Relaxed crystal structures

InAlNbSe5 (P63mc), relaxed in r2SCAN+rVV10:
{"group": "P6_3mc", "cell": {"a": 3.785, "c": 31.767}, "sites": [["In", "2b", "1/3", "2/3", 0], ["Al", "2b", "1/3", "2/3", 0.3723], ["Nb", "2a", 0, 0, 0.1899], ["Se", "2a", 0, 0, 0.0452], ["Se", "2a", 0, 0, 0.3382], ["Se", "2b", "1/3", "2/3", 0.1428], ["Se", "2b", "1/3", "2/3", 0.4449], ["Se", "2b", "1/3", "2/3", 0.7377]]}

InAlNbSe5 (C2), relaxed in r2SCAN+rVV10:
{"group": "C2", "cell": {"a": 6.866, "b": 11.872, "c": 20.068, "beta": 95.9}, "sites": [["In", "2a", 0, 0.3333, 0], ["In", "2a", 0, 0.6672, 0], ["In", "4c", 0.3914, -0.0005, 0.1885], ["Al", "4c", 0.3859, 0.3294, 0.1887], ["Al", "4c", 0.3856, 0.6698, 0.1879], ["Se", "4c", 0.3192, 0, 0.0639], ["Se", "4c", 0.3631, 0.3407, 0.0732], ["Se", "4c", 0.3631, 0.6591, 0.0724], ["Se", "4c", 0.7619, 0.0003, 0.2413], ["Se", "4c", 0.7251, 0.3223, 0.2435], ["Se", "4c", 0.7233, 0.676, 0.2434], ["Nb", "2b", 0, 0.014, 0.5], ["Nb", "2b", 0, 0.514, 0.5], ["Nb", "4c", 0.2494, 0.2623, 0.5], ["Se", "4c", -0.0258, 0.1795, 0.415], ["Se", "4c", -0.0242, 0.6799, 0.4154], ["Se", "4c", 0.2244, 0.4291, 0.4164], ["Se", "4c", 0.7243, 0.4302, 0.4162]]}

InAlNbSe5 (P-1), relaxed in r2SCAN+rVV10:
{"group": "P-1", "cell": {"a": 6.8, "b": 7.072, "c": 9.821, "alpha": 89.58, "beta": 105.43, "gamma": 59.99}, "sites": [["Nb", "2i", -0.1248, 0.2466, -0.001], ["Se", "2i", 0.1016, -0.0601, 0.2292], ["Se", "2i", -0.2539, -0.017, 0.0846], ["Se", "2i", 0.1749, 0.3847, 0.1636], ["Se", "2i", -0.3942, 0.5098, 0.1656], ["Al", "2i", -0.0584, 0.5055, 0.3255], ["Se", "2i", -0.1143, 0.7852, 0.4708], ["In", "2i", 0.5857, 0.2913, 0.4217]]}

InAlNbSe5 (P1), relaxed in r2SCAN+rVV10:
{"group": "P1", "cell": {"a": 6.895, "b": 6.894, "c": 19.625, "alpha": 96.57, "beta": 87.87, "gamma": 120}, "sites": [["In", "1a", 0, 0, 0], ["In", "1a", 0.3218, 0.6412, 0.0012], ["In", "1a", 0.6428, 0.3206, -0.0007], ["Se", "1a", 0.3284, 0.0115, 0.0819], ["Se", "1a", -0.0102, 0.351, 0.0875], ["Se", "1a", 0.6676, 0.6889, 0.0864], ["In", "1a", 0.3387, 0.0612, 0.2121], ["Al", "1a", 0.0046, 0.3936, 0.2071], ["Al", "1a", 0.6722, 0.7268, 0.2059], ["Se", "1a", 0.7016, 0.0783, 0.2618], ["Se", "1a", 0.9817, 0.7212, 0.262], ["Se", "1a", 0.3442, 0.4403, 0.2611], ["Se", "1a", 0.6505, -0.0381, 0.9327], ["Se", "1a", -0.0169, 0.6282, 0.9328], ["Se", "1a", 0.3151, 0.2954, 0.9261], ["Al", "1a", 0.6409, -0.0874, 0.7987], ["Al", "1a", -0.0286, 0.5779, 0.7993], ["Se", "1a", 0.3049, 0.9099, 0.7785], ["Se", "1a", 0.9744, 0.2372, 0.7744], ["Se", "1a", 0.6325, 0.566, 0.7761], ["Nb", "1a", 0.0267, 0.0026, 0.5211], ["Nb", "1a", 0.5295, 0.002, 0.5211], ["Nb", "1a", 0.0292, 0.5017, 0.521], ["Nb", "1a", 0.5271, 0.5033, 0.5207], ["Se", "1a", 0.1859, 0.3019, 0.4342], ["Se", "1a", 0.6879, 0.3064, 0.4349], ["Se", "1a", 0.1904, 0.8052, 0.4348], ["Se", "1a", 0.6878, 0.8045, 0.4337], ["Se", "1a", 0.2021, 0.3683, 0.6069], ["Se", "1a", 0.7011, 0.367, 0.6058], ["Se", "1a", 0.2003, 0.8674, 0.6054], ["Se", "1a", 0.6998, 0.8666, 0.6072]]}

InAlNbSe5 (C2), relaxed in r2SCAN+rVV10:
{"group": "C2", "cell": {"a": 6.962, "b": 11.988, "c": 20.089, "beta": 81.28}, "sites": [["In", "4c", 0.6294, 0, 0.082], ["Al", "4c", 0.6355, 0.6581, 0.1105], ["In", "4c", 0.2919, 0.3422, 0.2177], ["Al", "4c", 0.2518, 0.6816, 0.2101], ["Se", "4c", 0.2705, -0.0097, 0.0628], ["Se", "4c", 0.3405, 0.3175, 0.0828], ["Se", "4c", 0.3137, 0.6923, 0.0854], ["Se", "4c", 0.5617, 0.0132, 0.2266], ["Se", "4c", 0.6084, 0.3402, 0.2632], ["Se", "4c", 0.5811, 0.6534, 0.2332], ["Nb", "2b", 0, -0.0044, 0.5], ["Nb", "2b", 0, 0.4961, 0.5], ["Nb", "4c", 0.2509, 0.2474, 0.4998], ["Se", "4c", 0.0364, 0.1633, 0.4167], ["Se", "4c", 0.037, 0.6629, 0.4161], ["Se", "4c", 0.2858, 0.4135, 0.4153], ["Se", "4c", 0.7876, 0.4132, 0.4156]]}

InAlNbSe5 (P1), relaxed in r2SCAN+rVV10:
{"group": "P1", "cell": {"a": 6.952, "b": 6.965, "c": 38.751, "alpha": 86.5, "beta": 91.93, "gamma": 119.94}, "sites": [["In", "1a", 0.3333, 0, 0.1213], ["In", "1a", -0.0136, 0.3864, -0.0404], ["In", "1a", 0.6499, 0.642, 0.2724], ["In", "1a", 0.6499, 0.761, -0.2024], ["In", "1a", 0.6517, 0.0809, -0.1227], ["In", "1a", 0.3319, 0.3604, 0.0392], ["In", "1a", 0.0282, 0.822, -0.2733], ["In", "1a", -0.0092, 0.6303, 0.2015], ["Al", "1a", 0.3218, 0.0807, -0.0562], ["Al", "1a", -0.043, 0.2575, 0.268], ["Al", "1a", -0.0338, 0.4104, -0.2189], ["Al", "1a", 0.6883, 0.6702, 0.1051], ["Al", "1a", 0.6856, 0.0442, 0.055], ["Al", "1a", 0.3343, 0.4339, -0.2688], ["Al", "1a", 0.3176, 0.269, 0.2173], ["Al", "1a", -0.0384, 0.7399, -0.1063], ["Se", "1a", 0.3716, -0.0072, 0.1941], ["Se", "1a", 0.32, -0.019, 0.046], ["Se", "1a", 0.2816, 0.1013, -0.1191], ["Se", "1a", 0.3684, 0.1637, -0.2963], ["Se", "1a", -0.0393, 0.2348, 0.2048], ["Se", "1a", -0.0276, 0.3882, 0.0319], ["Se", "1a", 0.0279, 0.4438, -0.1153], ["Se", "1a", -0.0168, 0.4282, -0.2822], ["Se", "1a", 0.6145, 0.6354, 0.2024], ["Se", "1a", 0.7239, 0.7293, 0.0424], ["Se", "1a", 0.6243, 0.6987, -0.1297], ["Se", "1a", 0.6428, 0.8038, -0.276], ["Se", "1a", 0.6291, 0.1196, -0.1954], ["Se", "1a", 0.6211, 0.0116, -0.0473], ["Se", "1a", 0.7253, 0.0232, 0.1179], ["Se", "1a", 0.6447, -0.0311, 0.2956], ["Se", "1a", 0.2837, 0.3675, -0.2059], ["Se", "1a", 0.3713, 0.4095, -0.0331], ["Se", "1a", 0.3228, 0.3681, 0.1141], ["Se", "1a", 0.2982, 0.2415, 0.2804], ["Se", "1a", 0.0317, 0.766, -0.2034], ["Se", "1a", -0.0355, 0.7576, -0.0436], ["Se", "1a", -0.0237, 0.6137, 0.1286], ["Se", "1a", 0.0158, 0.6219, 0.2758], ["Nb", "1a", 0.003, 0.0971, 0.4171], ["Nb", "1a", 0.5035, 0.097, 0.4172], ["Nb", "1a", 0.0034, 0.5969, 0.4178], ["Nb", "1a", 0.5037, 0.5979, 0.4173], ["Nb", "1a", 0.0082, 0.0441, 0.5829], ["Nb", "1a", 0.5079, 0.0441, 0.583], ["Nb", "1a", 0.0078, 0.5437, 0.5822], ["Nb", "1a", 0.5079, 0.5439, 0.5828], ["Se", "1a", 0.3364, 0.2793, 0.3741], ["Se", "1a", 0.8367, 0.28, 0.374], ["Se", "1a", 0.3338, 0.7771, 0.3742], ["Se", "1a", 0.8369, 0.7769, 0.3741], ["Se", "1a", 0.3376, 0.2499, 0.46], ["Se", "1a", 0.8373, 0.2486, 0.4603], ["Se", "1a", 0.3388, 0.7506, 0.4605], ["Se", "1a", 0.8377, 0.7508, 0.4604], ["Se", "1a", 0.174, 0.3904, 0.5396], ["Se", "1a", 0.6722, 0.3903, 0.5397], ["Se", "1a", 0.1741, 0.8923, 0.5398], ["Se", "1a", 0.6737, 0.8916, 0.5401], ["Se", "1a", 0.1749, 0.364, 0.6259], ["Se", "1a", 0.6773, 0.3644, 0.6259], ["Se", "1a", 0.1737, 0.8599, 0.626], ["Se", "1a", 0.6757, 0.8629, 0.6262]]}

InAlNbSe5 (P-1), relaxed in r2SCAN+rVV10:
{"group": "P-1", "cell": {"a": 6.945, "b": 6.977, "c": 38.761, "alpha": 90.67, "beta": 89.16, "gamma": 120}, "sites": [["In", "2i", 0.3177, 0.0163, 0.1214], ["In", "2i", -0.0121, 0.3244, -0.0405], ["In", "2i", 0.6528, 0.7468, 0.273], ["In", "2i", 0.6566, 0.6326, -0.2032], ["Al", "2i", 0.3198, -0.0246, -0.0557], ["Al", "2i", -0.0253, 0.3626, 0.269], ["Al", "2i", -0.0213, 0.2779, -0.2185], ["Al", "2i", 0.6474, 0.6655, 0.1059], ["Se", "2i", 0.3554, 0.0033, 0.194], ["Se", "2i", 0.3639, 0.0643, 0.047], ["Se", "2i", 0.291, -0.031, -0.1184], ["Se", "2i", 0.3419, -0.0857, -0.2967], ["Se", "2i", -0.0451, 0.3571, 0.2056], ["Se", "2i", 0.0166, 0.3074, 0.0316], ["Se", "2i", 0.0346, 0.372, -0.1148], ["Se", "2i", -0.0265, 0.2714, -0.2815], ["Se", "2i", 0.7077, 0.7597, 0.2036], ["Se", "2i", 0.6196, 0.6598, 0.0431], ["Se", "2i", 0.6878, 0.6169, -0.1305], ["Se", "2i", 0.6871, 0.6499, -0.2767], ["Nb", "2i", 0.0043, 0.2463, 0.4171], ["Nb", "2i", 0.5046, 0.2462, 0.4172], ["Nb", "2i", 0.0045, 0.7464, 0.4179], ["Nb", "2i", 0.5047, 0.7468, 0.4173], ["Se", "2i", 0.3415, 0.4127, 0.374], ["Se", "2i", 0.8421, 0.4142, 0.3743], ["Se", "2i", 0.3389, 0.9109, 0.3744], ["Se", "2i", 0.8421, 0.9109, 0.3742], ["Se", "2i", 0.3352, 0.4147, 0.46], ["Se", "2i", 0.8348, 0.4136, 0.4603], ["Se", "2i", 0.3365, 0.9155, 0.4604], ["Se", "2i", 0.8351, 0.9157, 0.4603]]}

InAlNbSe5 (P1), relaxed in r2SCAN+rVV10:
{"group": "P1", "cell": {"a": 6.939, "b": 6.946, "c": 19.364, "alpha": 89.28, "beta": 90.11, "gamma": 120}, "sites": [["Al", "1a", 0, 0.3333, 0.027], ["In", "1a", 0.647, 0.6837, 0.021], ["Se", "1a", 0.6578, 0.0456, -0.0134], ["Se", "1a", 0.3114, 0.3237, -0.0186], ["Se", "1a", 0.035, 0.6987, 0.0143], ["Al", "1a", 0.7006, 0.0223, 0.1949], ["In", "1a", 0.0334, 0.7005, 0.1565], ["Se", "1a", 0.6408, 0.6697, 0.1613], ["Se", "1a", 0.0444, 0.3261, 0.1541], ["Se", "1a", 0.3925, 0.0777, 0.1791], ["Al", "1a", 0.714, 0.7065, 0.3579], ["In", "1a", 0.3532, 0.0303, 0.3248], ["Se", "1a", 0.9961, 0.6513, 0.3124], ["Se", "1a", 0.7451, 0.053, 0.3206], ["Se", "1a", 0.3493, 0.4057, 0.3318], ["Al", "1a", 0.003, 0.7022, 0.5215], ["In", "1a", 0.2987, 0.3639, 0.4688], ["Se", "1a", 0.3361, 1.0106, 0.4785], ["Se", "1a", 0.6896, 0.7368, 0.4835], ["Se", "1a", 0.9339, 0.349, 0.4933], ["Se", "1a", 0.0025, 0.2053, 0.6508], ["Se", "1a", 0.5034, 0.2137, 0.6512], ["Se", "1a", -0.0002, 0.7095, 0.6534], ["Se", "1a", 0.4978, 0.7061, 0.652], ["Nb", "1a", 0.3272, 0.3681, 0.7394], ["Nb", "1a", 0.8289, 0.3531, 0.7375], ["Nb", "1a", 0.3479, 0.8809, 0.7378], ["Nb", "1a", 0.8266, 0.8843, 0.7387], ["Se", "1a", -0.0023, 0.2008, 0.8268], ["Se", "1a", 0.4992, 0.2044, 0.8243], ["Se", "1a", -0.0039, 0.7001, 0.8185], ["Se", "1a", 0.495, 0.6988, 0.8249]]}

InAlNbSe5 (P1), relaxed in r2SCAN+rVV10:
{"group": "P1", "cell": {"a": 6.6, "b": 10.195, "c": 9.646, "alpha": 85.73, "beta": 103.37, "gamma": 108.84}, "sites": [["Nb", "1a", 0, 0.98, 0], ["Nb", "1a", 0.4876, 0.8144, -0.0078], ["Nb", "1a", 0.8316, 0.6485, -0.0015], ["In", "1a", 0.2064, 0.4027, -0.0033], ["In", "1a", 0.6228, 0.2256, 0.0056], ["Se", "1a", 0.3127, 0.193, 0.1506], ["Se", "1a", 0.7556, 1.0055, 0.1575], ["Se", "1a", 0.1699, 0.8129, 0.1541], ["Se", "1a", 0.5613, 0.6227, 0.1559], ["Se", "1a", 0.9399, 0.4387, 0.1493], ["Se", "1a", 0.3087, 0.0046, 0.8475], ["Se", "1a", 0.7051, 0.8152, 0.8082], ["Se", "1a", 0.1147, 0.6269, 0.8385], ["Se", "1a", 0.5203, 0.4332, 0.8367], ["Se", "1a", 0.8976, 0.1935, 0.8336], ["In", "1a", 0.2244, 0.0003, 0.5637], ["Al", "1a", 1.031, 0.6219, 0.5756], ["Al", "1a", 0.4151, 0.4303, 0.5808], ["Al", "1a", 0.8088, 0.2083, 0.5773], ["Se", "1a", 0.123, 0.2284, 0.4813], ["Se", "1a", 0.5559, 0.0066, 0.4742], ["Se", "1a", 0.8851, 0.798, 0.4822], ["Se", "1a", 0.3359, 0.6286, 0.4897], ["Se", "1a", 0.7211, 0.416, 0.4919]]}

InAlNbSe5 (C2/m), relaxed in r2SCAN+rVV10:
{"group": "C2/m", "cell": {"a": 32.965, "b": 3.749, "c": 7.627, "beta": 124.52}, "sites": [["In", "4i", 0.5998, 0, 0.0068], ["Nb", "4i", 0.2091, 0, -0.0014], ["Al", "4i", 0.0538, 0, 0.3694], ["Se", "4i", 0.1122, 0, 0.2808], ["Se", "4i", 0.7019, 0, 0.2222], ["Se", "4i", 0.3019, 0, 0.266], ["Se", "4i", 0.8926, 0, 0.2397], ["Se", "4i", 0.502, 0, 0.2603]]}

InAlNbSe5 (P-1), relaxed in r2SCAN+rVV10:
{"group": "P-1", "cell": {"a": 6.732, "b": 9.977, "c": 7.417, "alpha": 111.11, "beta": 106.16, "gamma": 109.64}, "sites": [["Nb", "2i", 0.4144, 0.8389, 0.0049], ["In", "2i", 0.8112, 0.5907, -0.0178], ["Al", "2i", 0.2285, 0.1446, 0.3709], ["Se", "2i", 0.4387, 0.3139, 0.2594], ["Se", "2i", 0.8161, 0.0934, 0.2408], ["Se", "2i", 0.2303, 0.8907, 0.2699], ["Se", "2i", 0.598, 0.7109, 0.2394], ["Se", "2i", -0.0479, 0.4731, 0.2381]]}

InAlNbSe5 (Pc), relaxed in r2SCAN+rVV10:
{"group": "Pc", "cell": {"a": 6.889, "b": 20.504, "c": 6.711, "beta": 119.09}, "sites": [["In", "2a", 0, 0.1653, 0], ["In", "2a", 0.3278, 0.2095, 0.5983], ["Al", "2a", 0.6719, 0.2082, 0.2574], ["Al", "2a", 0.9845, 0.0496, 0.3918], ["Nb", "2a", 0.2621, 0.4995, 0.3984], ["Nb", "2a", 0.7624, 0.4999, 0.3984], ["Se", "2a", 0.0932, 0.4179, 0.0621], ["Se", "2a", 0.0935, 0.4175, 0.5654], ["Se", "2a", 0.3014, 0.0979, 0.3975], ["Se", "2a", 0.3143, 0.2463, 0.9618], ["Se", "2a", 0.5927, 0.4177, 0.5633], ["Se", "2a", 0.5928, 0.4177, 0.063], ["Se", "2a", 0.672, 0.1041, 0.0935], ["Se", "2a", 0.7074, 0.24, 0.6212], ["Se", "2a", 0.9569, 0.0572, 0.7353], ["Se", "2a", 0.9788, 0.2659, 0.2572]]}
